Relaxed surfaces of Pt4Ge2GaAl (Pm)

Miller indices refer to the conventional cell with roughly a = 5.6 Å, b = 3.6 Å, c = 6.3 Å, beta = 90.1°. A slab's termination, or an adsorbate's site, needn't be the most stable one. Unless it was free, the lattice is the bulk crystal's, which may come from another functional.

A (001) slab (2 Al, 2 Ga, 4 Ge and 8 Pt atoms), relaxed in RPBE with the first 8 atoms held:
16
Lattice="3.6814 0 0 0 5.7353 0 0 0 25.9133" pbc="T T F"
Ga 0 3.241 6.098
Pt 1.841 1.572 6.748
Pt 1.841 4.438 7.285
Ge 0 0.395 7.986
Al 1.841 2.578 9.086
Pt 0 4.286 9.729
Pt 0 1.427 10.414
Ge 1.841 5.33 11.191
Ga 0 3.176 12.226
Pt 1.841 1.42 13.011
Pt 1.841 4.293 13.634
Ge 0 0.304 14.388
Al 1.841 2.545 15.438
Pt 0 4.257 16.225
Pt 0 1.389 16.68
Ge 1.841 5.38 17.54

A (001) slab with O added as an adsorbate (4 Al, 4 Ga, 8 Ge, 1 O and 16 Pt atoms), relaxed in RPBE with the first 16 atoms held:
33
Lattice="3.6814 5.7353 0 -3.6814 5.7353 0 0 0 25.9133" pbc="T T F"
Ga 0 3.241 6.098
Ga 0 8.976 6.098
Pt -1.841 7.308 6.748
Pt 1.841 7.308 6.748
Pt -1.841 4.438 7.285
Pt 1.841 4.438 7.285
Ge 0 0.395 7.986
Ge 0 6.13 7.986
Al -1.841 8.314 9.086
Al 1.841 8.314 9.086
Pt 0 4.286 9.729
Pt 0 10.021 9.729
Pt 0 1.427 10.414
Pt 0 7.162 10.414
Ge -1.841 5.33 11.191
Ge 1.841 5.33 11.191
Ga -0.038 3.176 12.242
Ga 0.033 8.912 12.242
Pt 1.838 7.132 12.983
Pt -1.843 7.181 13.019
Pt 1.837 4.296 13.534
Pt -1.843 4.305 13.596
Ge -0.029 0.427 14.409
Ge 0.025 6.161 14.408
Al -1.843 8.183 15.446
Pt 0.048 4.188 15.936
Pt -0.05 9.92 15.933
Pt -0.25 1.496 16.725
Pt 0.246 7.229 16.724
Ge 1.841 5.269 17.245
Al -1.844 3.472 17.467
Ge -1.842 6.48 18.061
O -1.843 4.761 18.679

A (001) slab with O added as an adsorbate (4 Al, 4 Ga, 8 Ge, 1 O and 16 Pt atoms), relaxed in RPBE with the first 16 atoms held:
33
Lattice="3.6814 5.7353 0 -3.6814 5.7353 0 0 0 25.9133" pbc="T T F"
Ga 0 3.241 6.098
Ga 0 8.976 6.098
Pt -1.841 7.308 6.748
Pt 1.841 7.308 6.748
Pt -1.841 4.438 7.285
Pt 1.841 4.438 7.285
Ge 0 0.395 7.986
Ge 0 6.13 7.986
Al -1.841 8.314 9.086
Al 1.841 8.314 9.086
Pt 0 4.286 9.729
Pt 0 10.021 9.729
Pt 0 1.427 10.414
Pt 0 7.162 10.414
Ge -1.841 5.33 11.191
Ge 1.841 5.33 11.191
Ga 0.028 3.181 12.222
Ga -0.028 8.916 12.222
Pt 1.841 7.197 12.911
Pt -1.841 7.145 13.138
Pt -1.841 4.389 13.578
Pt 1.841 4.189 13.683
Ge -0.112 0.278 14.37
Ge 0.112 6.013 14.37
Al 1.841 8.43 15.291
Al -1.841 7.99 15.599
Pt 0.231 4.159 16.166
Pt -0.231 9.894 16.166
Pt -0.448 1.297 16.691
Pt 0.448 7.033 16.691
O -1.841 6.748 17.004
Ge -1.841 4.82 17.389
Ge 1.841 5.165 17.872

A (001) slab with O added as an adsorbate (4 Al, 4 Ga, 8 Ge, 1 O and 16 Pt atoms), relaxed in RPBE with the first 16 atoms held:
33
Lattice="3.6814 5.7353 0 -3.6814 5.7353 0 0 0 25.9133" pbc="T T F"
Ge -1.841 5.387 5.913
Ge 1.841 5.387 5.913
Pt 0 1.406 6.757
Pt 0 7.141 6.757
Pt 0 4.272 7.226
Pt 0 10.007 7.226
Al -1.841 8.286 8.005
Al 1.841 8.286 8.005
Ge 0 0.342 9.058
Ge 0 6.077 9.058
Pt -1.841 4.319 9.769
Pt 1.841 4.319 9.769
Pt -1.841 7.179 10.464
Pt 1.841 7.179 10.464
Ga 0 3.219 11.191
Ga 0 8.955 11.191
Ge -1.835 5.379 12.244
Ge 1.836 5.379 12.244
Pt 0.001 1.431 13.057
Pt 0 7.199 13.053
Pt 0.001 10.015 13.642
Pt 0.001 4.349 13.655
Al -1.883 8.324 14.4
Al 1.885 8.324 14.399
Ge 0.001 0.179 15.516
Ge 0.001 6.323 15.484
Pt -1.649 4.418 16.215
Pt 1.652 4.418 16.215
Pt -1.941 7.3 16.685
Pt 1.943 7.3 16.685
Ga 0.001 9.014 17.177
Ga 0.001 3.63 17.941
O 0.001 1.801 18.18

A (001) slab (4 Al, 4 Ga, 8 Ge and 16 Pt atoms), relaxed in RPBE with the first 16 atoms held:
32
Lattice="3.6814 5.7353 0 -3.6814 5.7353 0 0 0 25.9133" pbc="T T F"
Ga 0 3.241 6.098
Ga 0 8.976 6.098
Pt -1.841 7.308 6.748
Pt 1.841 7.308 6.748
Pt -1.841 4.438 7.285
Pt 1.841 4.438 7.285
Ge 0 0.395 7.986
Ge 0 6.13 7.986
Al -1.841 8.314 9.086
Al 1.841 8.314 9.086
Pt 0 4.286 9.729
Pt 0 10.021 9.729
Pt 0 1.427 10.414
Pt 0 7.162 10.414
Ge -1.841 5.33 11.191
Ge 1.841 5.33 11.191
Ga -0.015 3.18 12.226
Ga 0.015 8.916 12.226
Pt -1.841 7.151 12.987
Pt 1.841 7.168 13.024
Pt 1.841 4.313 13.6
Pt -1.841 4.301 13.671
Ge -0.013 0.298 14.39
Ge 0.013 6.033 14.39
Al -1.841 8.246 15.329
Al 1.841 8.343 15.542
Pt 0.158 4.254 16.249
Pt -0.158 9.99 16.249
Pt 0.068 1.396 16.676
Pt -0.068 7.132 16.676
Ge -1.841 5.231 17.43
Ge 1.841 5.607 17.597

A (001) slab with CO added as an adsorbate (4 Al, 1 C, 4 Ga, 8 Ge, 1 O and 16 Pt atoms), relaxed in RPBE with the first 16 atoms held:
34
Lattice="3.6814 5.7353 0 -3.6814 5.7353 0 0 0 25.9133" pbc="T T F"
Ge -1.841 5.387 5.913
Ge 1.841 5.387 5.913
Pt 0 1.406 6.757
Pt 0 7.141 6.757
Pt 0 4.272 7.226
Pt 0 10.007 7.226
Al -1.841 8.286 8.005
Al 1.841 8.286 8.005
Ge 0 0.342 9.058
Ge 0 6.077 9.058
Pt -1.841 4.319 9.769
Pt 1.841 4.319 9.769
Pt -1.841 7.179 10.464
Pt 1.841 7.179 10.464
Ga 0 3.219 11.191
Ga 0 8.955 11.191
Ge -1.842 5.336 12.227
Ge 1.839 5.372 12.23
Pt 0.038 1.44 13.035
Pt -0.043 7.175 13.034
Pt 0.016 4.307 13.644
Pt -0.02 10.042 13.644
Al 1.838 8.311 14.287
Al -1.843 8.281 14.437
Ge 0.054 0.423 15.439
Ge -0.06 6.159 15.439
Pt 1.838 4.461 16.043
Pt -1.843 4.404 16.058
Pt 1.838 7.307 16.634
Pt -1.843 7.207 17.091
Ga 0.023 3.249 17.226
Ga -0.028 8.985 17.227
C -1.842 6.594 18.914
O -1.845 6.181 19.997

A (001) slab with CO added as an adsorbate (4 Al, 1 C, 4 Ga, 8 Ge, 1 O and 16 Pt atoms), relaxed in RPBE with the first 16 atoms held:
34
Lattice="3.6814 5.7353 0 -3.6814 5.7353 0 0 0 25.9133" pbc="T T F"
Ga 0 3.241 6.098
Ga 0 8.976 6.098
Pt -1.841 7.308 6.748
Pt 1.841 7.308 6.748
Pt -1.841 4.438 7.285
Pt 1.841 4.438 7.285
Ge 0 0.395 7.986
Ge 0 6.13 7.986
Al -1.841 8.314 9.086
Al 1.841 8.314 9.086
Pt 0 4.286 9.729
Pt 0 10.021 9.729
Pt 0 1.427 10.414
Pt 0 7.162 10.414
Ge -1.841 5.33 11.191
Ge 1.841 5.33 11.191
Ga 0 3.21 12.234
Ga 0 8.928 12.213
Pt -1.857 7.173 12.975
Pt 1.857 7.173 12.975
Pt -1.868 4.308 13.625
Pt 1.868 4.308 13.625
Ge 0 6.087 14.307
Ge 0 0.391 14.451
Al -1.888 8.236 15.414
Al 1.888 8.236 15.414
Pt 0 4.273 16.006
Pt 0 9.956 16.117
Pt 0 7.123 16.615
Pt 0 1.358 16.898
Ge -1.819 5.192 17.495
Ge 1.819 5.192 17.495
C 0 1.956 18.732
O 0 2.351 19.82
